Relaxed structures from a DFT study of these cases:
- Fe on Ga's site with added H near the interface of amorphous Al2O3 on amorphous InGaZnO4
- Fe on Ga's site near the interface of amorphous Al2O3 on amorphous InGaZnO4

They can include metastable forms and reference structures, such as a clean host or a free molecule. Learned potentials proposed many of the starting structures, and made any amorphous part.

A periodic cell (Al52FeGa19HIn20O158Zn20, charge -2), relaxed in r2SCAN:
271
Lattice="11 0 0 0 11 0 0 0 25.6374" pbc="T T T"
O 7.599 9.481 0.182
O 0.311 9.913 0.203
Ga 8.296 3.757 0.306
In 2.565 3.934 0.488
O 5.702 7.169 0.623
Zn 7.017 0.26 0.723
Zn 3.588 0.526 0.698
Ga 5.69 5.282 1.075
O 8.953 5.342 1.063
In 3.569 7.5 1.095
O 1.386 7.71 1.114
In 9.43 9.082 1.051
O 5.853 3.216 1.157
In 10.945 6.135 1.177
O 3.837 5.375 1.276
O 3.084 2.195 1.628
O 9.083 2.667 1.587
Zn 10.986 2.882 1.649
O 3.35 9.785 1.572
O 0.401 0.959 1.72
Zn 1.471 9.629 1.848
O 0.94 4.466 2.155
O 5.809 0.292 2.309
O 8.776 10.626 2.397
O 9.644 7.533 2.527
Ga 5.789 2.115 2.576
O 6.38 5.523 2.849
Zn 8.429 5.817 2.952
Ga 10.357 0.287 3.075
O 4.254 7.664 3.098
Ga 2.817 2.008 3.428
Zn 8.845 2.865 3.505
O 0.385 9.713 3.486
In 4.25 9.845 3.501
O 1.056 6.715 3.696
O 7.153 2.077 3.822
O 4.568 2.661 3.885
Zn 4.966 4.677 3.981
Ga 1.318 4.867 3.968
Ga 10.723 7.963 3.989
O 2.867 0.327 4.105
In 7.359 10.911 4.123
O 9.365 4.551 4.217
O 1.585 2.99 4.323
In 6.005 7.292 4.311
Zn 2.87 7.107 4.36
O 6.04 9.35 4.378
O 10.082 1.46 4.457
O 3.18 5.16 4.57
O 7.912 6.862 5.001
Zn 1.597 10.162 5.053
O 2.975 8.831 5.191
O 8.76 10.039 5.436
Ga 5.65 2.392 5.523
O 6.13 4.198 5.534
Zn 0.1 2.939 5.643
O 10.65 8.115 5.791
O 6.438 0.806 5.902
O 0.821 4.902 5.891
In 8.307 4.956 5.957
O 4.979 6.816 6.122
In 2.751 4.047 6.411
In 9.749 0.53 6.462
O 4.074 2.309 6.612
In 8.624 8.23 6.594
O 0.817 10.745 6.745
Zn 0.267 6.52 6.77
O 9.679 2.635 6.995
In 3.838 8.241 7.066
Zn 2.673 0.886 7.168
O 1.45 2.507 7.165
Zn 5.638 5.354 7.297
O 9.384 6.296 7.401
O 4.07 10.312 7.464
O 1.729 7.668 7.663
In 6.263 10.81 7.7
O 7.409 4.408 7.769
O 6.977 8.81 7.809
Ga 0.767 9.281 7.9
O 8.367 0.42 8.094
O 3.968 4.508 8.071
In 8.04 2.541 8.485
O 6.022 1.871 8.621
Ga 4.351 2.69 8.569
O 10.048 9.041 8.61
In 0.191 3.027 8.769
Zn 8.482 5.506 9.006
O 5.879 6.137 9.119
O 3.255 1.168 9.169
O 4.154 8.293 9.352
O 1.855 9.755 9.395
Ga 3.807 10.199 9.397
O 10.841 1.146 9.63
O 9.393 3.805 9.635
Zn 2.126 7.628 9.673
In 6.327 8.131 9.704
O 5.646 10.437 9.886
In 9.258 10.88 9.936
O 1.692 3.79 9.982
Zn 1.549 0.532 10.143
Ga 4.578 5.32 10.13
Ga 9.91 7.896 10.122
O 8.259 7.042 10.236
O 4.544 3.414 10.379
O 0.381 6.895 10.388
Zn 6.052 1.323 10.558
O 8.008 1.495 10.587
O 3.019 6.273 10.717
Ga 2.908 2.973 11.196
O 9.747 9.362 11.306
In 1.203 5.266 11.476
Fe 4.247 7.641 11.525
In 9.18 2.832 11.647
O 2.168 1.387 11.733
O 5.421 5.98 11.784
O 3.352 9.473 11.754
Zn 7.455 6.239 11.929
O 5.912 8.58 12.021
O 10.949 3.678 12.177
O 5.208 1.264 12.283
Zn 5.072 10.348 12.33
O 8.153 4.527 12.403
O 2.861 4.205 12.559
O 10.128 1.137 12.822
Ga 0.948 1.33 13.079
Zn 4.534 4.86 13.144
Ga 9.792 8.896 13.082
H 2.932 6.547 13.2
O 8.315 7.705 13.243
Ga 2.282 9.237 13.22
O 3.477 7.336 13.339
O 0.61 8.285 13.388
O 0.669 5.604 13.621
Ga 5.964 2.039 13.719
Ga 6.691 8.459 13.728
O 7.81 2.203 13.867
Al 0.036 4.01 13.908
O 1.516 10.8 13.941
O 5.913 3.865 14.006
Al 7.805 4.064 14.06
O 6.345 10.231 14.097
O 1.02 2.629 14.358
Al 0.669 6.991 14.614
O 9.53 9.904 14.584
In 9.333 1.031 14.799
O 9.516 3.905 14.846
O 7.492 5.573 15.042
O 3.136 9.209 14.984
O 5.757 7.625 15.224
O 4.166 5.707 15.306
Al 3.747 7.522 15.299
O 5.366 1.459 15.415
O 2.052 6.787 15.632
O 10.251 7.227 15.598
Al 1.995 10.425 15.646
Al 6.247 10.939 15.688
Al 5.849 5.664 15.796
O 3.101 3.404 15.862
Al 8.686 6.478 16.022
Al 1.431 2.542 16.106
Al 2.546 5.074 16.067
Al 9.861 8.965 16.053
O 7.891 0.278 16.263
O 2.264 1.002 16.302
O 10.558 1.885 16.444
Al 4.62 2.756 16.428
O 0.735 4.286 16.369
O 8.231 8.219 16.374
O 0.506 9.649 16.367
Al 9.871 3.591 16.666
O 5.766 4.094 16.774
O 5.564 9.757 16.793
Al 6.542 8.209 16.913
O 8.097 2.808 17.221
O 8.947 5.15 17.196
O 3.985 7.693 17.271
O 6.65 6.381 17.363
Al 7.305 4.324 17.61
O 2.761 10.153 17.653
Al 7.939 1.161 17.788
O 2.619 5.259 17.843
O 4.314 1.926 17.941
Al 4.235 9.325 17.853
Al 2.654 1.048 18.146
O 1.566 2.553 18.094
Al 1.011 9.581 18.079
Al 2.79 6.906 18.342
O 10.312 3.497 18.514
Al 1.153 4.343 18.457
O 6.517 0.536 18.645
O 1.406 7.948 18.551
O 10.213 9.094 18.557
Al 10.921 1.801 18.683
O 6.768 8.5 18.7
O 0.902 0.197 18.836
O 9.359 0.819 18.773
O 0.117 5.763 18.824
Al 7.221 6.783 19.132
Al 9.479 5.043 19.207
O 7.486 4.731 19.323
O 8.955 6.833 19.345
Al 10.712 7.434 19.261
Al 5.14 1.499 19.476
O 4.579 9.341 19.63
Al 9.508 10.299 19.66
Al 6.411 9.962 19.788
O 3.359 0.861 19.888
O 3.491 6.766 19.956
O 1.861 4.279 20.276
O 5.971 6.383 20.337
O 6.013 2.791 20.444
O 0.464 1.901 20.472
O 8.019 10.174 20.51
Al 1.005 0.19 20.731
Al 6.172 4.615 20.77
Al 4.878 7.757 20.76
O 2.084 9.74 20.832
O 5.593 0.34 20.873
O 9.8 4.702 20.934
Al 2.959 5.466 21.016
O 0.141 7.46 20.983
Al 3.778 10.447 20.962
O 10.47 10.363 21.089
Al 1.326 3.039 21.428
O 6.238 8.769 21.447
O 4.386 4.557 21.59
Al 6.615 1.65 21.82
Al 0.09 5.775 21.808
Al 1.688 8.166 21.768
O 3.648 8.283 22.007
O 1.868 6.284 22.142
Al 7.613 9.615 22.14
O 8.282 2.333 22.233
O 7.204 4.854 22.281
Al 8.886 4.198 22.378
O 1.042 0.435 22.541
O 2.709 2.46 22.455
O 0.488 3.999 22.624
O 3.893 10.943 22.759
Al 4.156 3.374 22.897
Al 10.635 10.233 22.881
O 6.995 0.095 22.999
O 9.081 9.071 22.984
O 5.626 2.409 23.108
O 9.8 5.945 23.067
Al 2.499 0.875 23.308
O 0.783 8.835 23.262
O 5.036 6.427 23.526
Al 4.16 7.896 23.636
Al 6.587 5.751 23.695
Al 9.289 7.457 23.762
Al 5.368 10.82 23.757
Al 8.734 1.735 23.863
O 10.02 0.535 24.165
O 9.334 3.549 24.168
O 7.585 7.159 24.175
O 5.377 9.109 24.239
Al 0.117 3.943 24.318
O 4.057 3.469 24.66
O 2.84 8.023 24.754
O 2.184 0.564 24.968
Al 5.722 2.64 25.011
Al 1.058 8.379 25.009
O 6.69 4.591 25.065
O 5.215 0.816 25.217
O 7.523 1.957 25.158
O 0.995 5.164 25.199
O 10.276 7.662 25.216
Al 6.576 8.218 25.203
O 0.59 2.58 25.327
Al 0.473 0.745 25.502

A periodic cell (Al52FeGa19HIn20O158Zn20, charge +3, net moment 3 μB), relaxed in r2SCAN:
271
Lattice="11 0 0 0 11 0 0 0 25.6374" pbc="T T T"
Ga 8.271 3.733 0.101
O 7.583 9.474 0.213
O 0.274 9.903 0.232
In 2.615 3.985 0.491
Zn 6.807 0.141 0.728
Zn 3.494 0.562 0.672
O 5.73 7.203 0.663
Ga 5.708 5.317 1.088
In 3.614 7.55 1.078
O 1.423 7.726 1.127
In 9.417 9.088 1.051
O 5.811 3.225 1.166
O 9.001 5.214 1.167
In 0.017 6.148 1.195
O 3.859 5.415 1.335
Zn 0.107 2.888 1.6
O 9.143 3.016 1.623
O 3.342 9.843 1.618
O 0.27 0.971 1.693
O 3.007 2.215 1.653
Zn 1.467 9.638 1.822
O 0.952 4.484 2.209
O 5.783 0.293 2.398
O 9.652 7.506 2.525
O 8.783 10.574 2.497
Ga 5.838 2.136 2.58
O 6.419 5.569 2.875
Zn 8.447 5.839 3.034
Ga 10.359 0.281 3.115
O 4.33 7.73 3.099
Ga 2.867 2.052 3.465
O 0.406 9.723 3.487
In 4.282 9.91 3.513
Zn 8.913 2.898 3.579
O 1.07 6.73 3.696
O 7.245 2.068 3.753
O 4.63 2.703 3.899
Zn 5.007 4.726 3.988
Ga 1.361 4.893 3.995
Ga 10.737 7.972 3.97
O 2.924 0.397 4.215
Zn 2.886 7.147 4.25
In 7.387 10.931 4.159
O 9.389 4.58 4.296
In 6.052 7.352 4.312
O 1.664 3.037 4.405
O 10.133 1.475 4.5
O 6.025 9.415 4.531
O 3.231 5.223 4.606
O 7.948 6.913 5.023
Zn 1.601 10.187 5.017
O 2.969 8.847 5.14
Ga 5.686 2.461 5.536
O 6.193 4.245 5.547
O 8.749 10.108 5.565
Zn 0.136 2.989 5.681
O 10.658 8.152 5.767
O 6.592 0.956 5.936
O 0.857 4.95 5.916
In 8.308 5.002 6.001
O 5.108 6.835 6.162
In 2.781 4.105 6.421
In 9.796 0.585 6.539
O 4.12 2.395 6.627
In 8.683 8.261 6.63
Zn 0.291 6.573 6.748
O 0.884 10.789 6.731
In 3.895 8.297 6.93
O 9.697 2.684 7.026
Zn 2.705 0.952 7.057
O 1.49 2.587 7.21
O 4.231 10.396 7.321
Zn 5.7 5.415 7.379
O 9.411 6.322 7.416
O 1.753 7.701 7.613
In 6.386 10.812 7.623
O 7.421 4.46 7.827
O 7.069 8.829 7.901
Ga 0.846 9.322 7.881
O 4.01 4.553 8.124
O 8.411 0.449 8.167
In 8.043 2.572 8.529
Ga 4.366 2.652 8.579
O 10.139 9.097 8.579
O 6.035 1.827 8.662
In 0.195 3.093 8.799
O 4.192 8.298 9.036
O 3.285 1.127 9.065
Zn 8.556 5.526 9.057
Ga 3.889 10.209 9.2
O 10.91 1.117 9.422
O 5.91 6.064 9.376
O 1.974 9.753 9.38
Zn 2.239 7.635 9.59
O 9.397 3.814 9.687
In 6.283 8.087 9.703
Zn 1.598 0.55 10.027
O 1.641 3.936 10.021
Ga 4.405 5.227 10.001
In 9.331 10.982 10.027
Ga 10.048 7.992 10.091
O 5.601 10.323 10.058
O 8.424 7.09 10.249
O 4.428 3.38 10.392
O 0.486 6.947 10.38
Zn 6.057 1.285 10.569
O 8.005 1.533 10.594
O 3.132 6.382 10.748
Ga 2.785 3.004 11.224
O 9.818 9.427 11.297
In 1.087 5.323 11.604
O 2.116 1.367 11.652
In 9.104 2.832 11.771
O 3.514 9.112 11.913
O 5.957 8.171 11.999
O 5.054 5.7 12.119
Zn 8.391 6.409 12.096
Fe 4.226 7.406 12.054
O 5.166 1.187 12.241
H 6.013 5.573 12.218
O 10.867 3.649 12.281
Zn 5.171 10.25 12.253
O 8.021 4.63 12.392
O 2.632 4.18 12.608
O 10.087 0.948 12.726
Ga 0.902 1.228 13.012
Ga 9.91 9.191 13.142
O 8.474 7.9 13.276
Ga 2.28 9.107 13.334
O 0.572 8.308 13.419
O 3.232 7.188 13.479
Ga 5.917 2.03 13.644
O 0.336 5.674 13.595
O 7.779 2.218 13.652
Zn 4.089 4.644 13.666
Ga 6.772 8.369 13.817
O 1.615 10.758 13.874
O 5.838 3.84 14.002
O 6.294 10.134 13.986
Al 0.031 3.994 14.08
Al 7.717 4.084 14.067
O 0.904 2.456 14.325
Al 0.576 7 14.657
O 9.573 10.011 14.719
In 9.313 1.123 14.797
O 9.39 3.743 14.851
O 7.487 5.632 15.001
O 3.169 9.188 15.026
O 5.73 7.59 15.207
O 5.315 1.435 15.322
O 4.134 5.699 15.399
Al 3.668 7.49 15.376
Al 2.038 10.441 15.635
Al 6.184 10.908 15.597
O 3.094 3.421 15.743
O 1.976 6.759 15.653
O 10.226 7.261 15.727
Al 5.853 5.704 15.826
O 0.676 4.275 15.988
Al 1.403 2.513 16.052
Al 2.427 5.052 16.092
Al 8.639 6.523 16.093
O 7.792 0.356 16.175
Al 9.877 9.008 16.211
O 2.293 1.02 16.273
O 8.168 8.287 16.311
O 0.583 9.645 16.33
Al 4.614 2.758 16.373
O 10.548 1.882 16.499
Al 9.792 3.562 16.684
O 5.778 4.098 16.736
O 5.537 9.748 16.749
Al 6.528 8.238 16.933
O 8.914 5.131 17.184
O 8.076 2.796 17.263
O 3.951 7.676 17.292
O 6.671 6.411 17.351
Al 7.281 4.305 17.641
O 2.79 10.182 17.646
Al 7.879 1.133 17.761
O 2.506 5.224 17.846
O 4.314 1.964 17.898
Al 4.236 9.32 17.862
O 1.56 2.601 18.021
Al 1.057 9.597 18.038
Al 2.662 1.077 18.118
Al 2.747 6.877 18.361
O 10.164 9.1 18.386
O 10.331 3.518 18.491
O 1.39 7.964 18.549
O 6.472 0.519 18.646
Al 10.888 1.782 18.594
O 9.324 0.788 18.714
Al 1.161 4.3 18.663
O 6.74 8.517 18.708
O 0.899 0.208 18.789
O 0.125 5.747 18.873
Al 7.214 6.799 19.144
Al 9.464 5.053 19.216
Al 10.713 7.439 19.225
O 7.466 4.77 19.333
O 8.957 6.855 19.291
Al 5.118 1.524 19.448
O 4.569 9.363 19.644
Al 9.482 10.271 19.593
Al 6.392 9.983 19.806
O 3.383 0.886 19.857
O 3.478 6.739 19.958
O 1.894 4.243 20.344
O 0.458 1.914 20.41
O 5.97 2.846 20.409
O 5.967 6.422 20.36
O 8.017 10.156 20.497
Al 0.969 0.199 20.686
Al 6.153 4.659 20.784
Al 4.853 7.779 20.759
O 2.075 9.772 20.825
O 5.617 0.387 20.913
O 9.766 4.701 20.938
O 0.13 7.493 20.949
Al 3.754 10.475 20.949
O 10.464 10.318 21.015
Al 2.957 5.475 21.074
Al 1.287 2.997 21.468
O 6.2 8.813 21.478
Al 6.577 1.747 21.744
O 4.389 4.58 21.655
Al 1.671 8.175 21.749
Al 0.062 5.8 21.789
O 3.616 8.275 22.001
O 1.831 6.298 22.148
Al 7.625 9.595 22.123
O 8.239 2.314 22.25
O 7.188 4.84 22.296
Al 8.879 4.165 22.396
O 0.979 0.457 22.508
O 2.685 2.441 22.483
O 0.452 3.992 22.624
Al 10.618 10.203 22.821
O 3.868 10.942 22.755
Al 4.133 3.349 22.905
O 9.824 5.997 23.049
O 9.082 9.058 22.966
O 7.105 0.107 23.092
O 5.594 2.344 23.123
Al 2.446 0.844 23.294
O 0.772 8.839 23.263
O 5.053 6.492 23.597
Al 4.156 7.952 23.628
Al 6.589 5.773 23.685
Al 5.362 10.867 23.721
Al 8.455 1.355 23.76
Al 9.307 7.466 23.765
O 9.942 0.445 24.139
O 9.303 3.701 24.17
O 7.61 7.154 24.203
O 5.387 9.16 24.236
Al 0.086 3.944 24.313
O 4.06 3.468 24.673
O 2.853 8.084 24.773
O 2.11 0.535 24.955
Al 5.687 2.631 25.035
Al 1.061 8.395 25.003
O 6.675 4.631 25.091
O 5.19 0.804 25.246
O 7.515 1.956 25.182
O 1.01 5.123 25.237
Al 6.567 8.217 25.174
O 0.504 2.549 25.3
O 10.271 7.637 25.26
Al 0.377 0.73 25.447

A periodic cell (Al52FeGa19HIn20O158Zn20, charge +3, net moment 3 μB), relaxed in r2SCAN:
271
Lattice="11 0 0 0 11 0 0 0 25.6374" pbc="T T T"
Ga 8.264 3.728 0.095
O 7.576 9.467 0.191
O 0.267 9.887 0.204
In 2.601 3.97 0.492
O 5.717 7.187 0.641
Zn 6.844 0.147 0.747
Zn 3.498 0.556 0.675
In 9.411 9.083 1.023
Ga 5.693 5.305 1.075
In 3.606 7.545 1.062
O 1.418 7.723 1.119
O 5.794 3.219 1.156
O 8.998 5.205 1.162
In 0.019 6.137 1.209
O 3.844 5.407 1.319
Zn 0.092 2.863 1.587
O 9.134 3.004 1.608
O 3.328 9.838 1.611
O 0.26 0.949 1.673
O 3.001 2.203 1.658
Zn 1.452 9.647 1.805
O 0.95 4.447 2.194
O 5.765 0.292 2.393
O 8.74 10.608 2.422
O 9.627 7.513 2.496
Ga 5.808 2.135 2.572
O 6.403 5.559 2.853
Zn 8.428 5.843 3.026
Ga 10.318 0.274 3.087
O 4.318 7.721 3.073
Ga 2.845 2.04 3.468
O 0.372 9.724 3.456
In 4.234 9.901 3.517
Zn 8.896 2.903 3.559
O 1.024 6.697 3.628
O 7.223 2.083 3.738
O 4.609 2.699 3.896
Ga 10.725 7.97 3.93
Zn 4.987 4.724 3.958
Ga 1.323 4.873 3.983
In 7.344 10.928 4.111
O 2.877 0.389 4.225
Zn 2.85 7.117 4.171
O 9.413 4.579 4.268
In 6.028 7.346 4.295
O 1.652 3.029 4.419
O 10.125 1.49 4.454
O 5.99 9.41 4.509
O 3.207 5.212 4.561
O 7.939 6.884 4.96
Zn 1.533 10.184 5.031
O 2.876 8.814 5.061
O 8.777 10.104 5.43
Ga 5.691 2.479 5.521
O 6.195 4.264 5.518
Zn 0.133 2.994 5.691
O 10.662 8.139 5.724
O 6.582 0.958 5.901
O 0.855 4.969 5.911
In 8.355 4.994 5.986
O 5.054 6.843 6.122
In 2.776 4.106 6.384
In 9.752 0.596 6.459
In 8.685 8.258 6.514
O 4.138 2.43 6.622
O 0.806 10.783 6.74
Zn 0.3 6.596 6.761
In 3.805 8.309 6.852
Zn 2.712 0.976 7.011
O 9.703 2.689 7.006
O 1.497 2.591 7.212
O 4.082 10.432 7.187
Zn 5.72 5.404 7.289
O 9.414 6.348 7.393
In 6.357 10.854 7.591
O 1.712 7.738 7.652
O 7.054 8.838 7.675
O 7.451 4.469 7.79
Ga 0.82 9.364 7.951
O 8.429 0.453 8.111
O 3.996 4.592 8.067
In 8.08 2.583 8.533
Ga 4.391 2.688 8.584
O 6.074 1.936 8.659
O 10.124 9.095 8.665
In 0.234 3.102 8.821
O 4.162 8.346 8.936
Zn 8.554 5.54 9.039
O 3.299 1.179 9.055
Ga 3.867 10.266 9.083
O 5.927 6.084 9.286
In 6.26 8.128 9.44
O 1.978 9.804 9.41
O 10.948 1.168 9.556
Zn 2.277 7.684 9.65
O 5.676 10.43 9.621
O 9.428 3.827 9.676
Ga 4.378 5.294 9.844
In 9.375 10.928 9.945
O 1.655 4.027 10.036
Zn 1.665 0.602 10.101
O 8.349 7.076 10.246
Ga 10.005 7.93 10.164
O 4.44 3.486 10.376
Zn 6.123 1.173 10.531
O 0.533 6.991 10.454
O 8.07 1.48 10.582
O 3.336 6.49 10.782
Ga 2.815 3.116 11.242
O 9.818 9.413 11.317
O 6.017 8.646 11.569
O 2.186 1.469 11.702
In 1.06 5.352 11.676
In 9.175 2.799 11.754
Zn 7.655 6.29 12.005
H 6.869 8.435 12.017
O 3.558 9.235 11.958
Fe 4.411 7.532 12.078
O 5.272 1.157 12.244
O 10.946 3.621 12.312
O 8.145 4.54 12.411
O 5.552 6.253 12.398
O 2.758 4.347 12.588
Zn 5.1 10.296 12.589
O 10.115 0.983 12.81
Ga 0.938 1.264 13.032
O 8.226 7.938 13.102
Ga 9.862 9.085 13.121
Ga 2.285 9.06 13.337
Zn 4.327 4.938 13.425
O 3.34 7.265 13.474
O 0.542 8.277 13.493
Ga 5.926 2.071 13.665
O 7.777 2.186 13.731
O 0.369 5.65 13.69
O 1.606 10.738 13.847
O 5.871 3.884 14
Al 0.043 3.971 14.118
Al 7.77 4.066 14.066
O 6.296 10.092 14.173
O 0.982 2.48 14.356
Ga 7.146 8.488 14.461
O 9.432 9.895 14.7
In 9.297 1.081 14.817
Al 0.539 6.985 14.753
O 9.414 3.717 14.886
O 7.513 5.614 15.029
O 3.154 9.188 15.066
O 5.313 1.458 15.345
O 5.706 7.562 15.341
O 4.133 5.679 15.375
Al 3.691 7.483 15.366
Al 2.006 10.442 15.599
O 1.987 6.766 15.688
Al 6.154 10.953 15.734
O 3.081 3.395 15.826
Al 5.852 5.642 15.795
O 10.144 7.261 15.808
Al 1.431 2.501 16.087
O 0.673 4.252 16.067
Al 2.459 5.038 16.079
O 7.809 0.308 16.247
Al 8.578 6.459 16.212
O 8.012 8.296 16.215
O 2.298 0.988 16.288
Al 9.85 9.02 16.259
O 0.543 9.665 16.309
Al 4.599 2.756 16.408
O 10.552 1.833 16.505
Al 9.816 3.518 16.702
O 5.772 4.085 16.768
O 5.508 9.753 16.847
Al 6.37 8.152 17.038
O 8.934 5.066 17.238
O 8.07 2.763 17.291
O 3.999 7.661 17.345
O 6.762 6.353 17.372
Al 7.276 4.267 17.676
O 2.749 10.165 17.686
Al 7.889 1.117 17.816
O 2.533 5.209 17.848
O 4.324 1.919 17.918
Al 4.185 9.321 17.913
Al 1.035 9.588 18.019
Al 2.667 1.047 18.134
O 1.566 2.553 18.054
O 10.105 9.078 18.326
Al 2.742 6.859 18.365
O 10.343 3.472 18.513
O 1.367 7.948 18.516
Al 10.895 1.751 18.633
Al 1.181 4.273 18.639
O 6.477 0.493 18.677
O 0.86 0.165 18.814
O 9.325 0.777 18.763
O 6.749 8.455 18.755
O 0.138 5.712 18.858
Al 9.485 5.005 19.214
Al 7.232 6.742 19.197
Al 10.721 7.396 19.211
O 8.973 6.82 19.273
O 7.465 4.739 19.368
Al 5.112 1.486 19.474
Al 9.48 10.242 19.602
O 4.57 9.337 19.671
Al 6.389 9.949 19.831
O 3.378 0.846 19.875
O 3.458 6.731 19.971
O 1.891 4.221 20.338
O 0.46 1.877 20.438
O 5.963 2.811 20.422
O 5.95 6.382 20.374
O 8.017 10.121 20.508
Al 0.964 0.16 20.702
Al 6.137 4.62 20.803
Al 4.85 7.75 20.776
O 2.069 9.737 20.827
O 5.614 0.352 20.934
O 9.77 4.678 20.939
O 0.135 7.46 20.931
O 10.464 10.267 21.02
Al 3.746 10.435 20.978
Al 2.95 5.451 21.075
Al 1.288 2.982 21.468
O 6.207 8.777 21.49
O 4.377 4.548 21.654
Al 1.667 8.147 21.75
Al 6.576 1.714 21.76
Al 0.064 5.773 21.793
O 3.616 8.273 22.004
Al 7.621 9.574 22.14
O 8.236 2.297 22.249
O 1.831 6.279 22.153
O 7.182 4.818 22.3
Al 8.872 4.147 22.394
O 0.976 0.41 22.522
O 2.676 2.413 22.483
O 0.461 3.984 22.625
Al 10.611 10.17 22.831
O 3.863 10.923 22.771
Al 4.122 3.322 22.91
O 9.815 5.976 23.042
O 9.077 9.036 22.978
O 7.102 0.095 23.095
O 5.587 2.324 23.128
Al 2.439 0.823 23.302
O 0.76 8.798 23.257
O 5.044 6.473 23.567
Al 4.154 7.937 23.627
Al 6.58 5.759 23.682
Al 5.359 10.853 23.736
Al 8.457 1.349 23.764
Al 9.303 7.441 23.768
O 9.936 0.431 24.135
O 9.3 3.68 24.164
O 7.602 7.138 24.197
O 5.383 9.143 24.231
Al 0.082 3.937 24.311
O 4.049 3.449 24.673
O 2.846 8.068 24.762
O 2.11 0.525 24.963
Al 5.678 2.613 25.036
Al 1.054 8.369 24.997
O 6.669 4.619 25.084
O 7.511 1.945 25.183
O 0.999 5.118 25.237
Al 6.565 8.207 25.169
O 5.193 0.79 25.255
O 0.506 2.537 25.286
O 10.267 7.613 25.256
Al 0.374 0.717 25.436
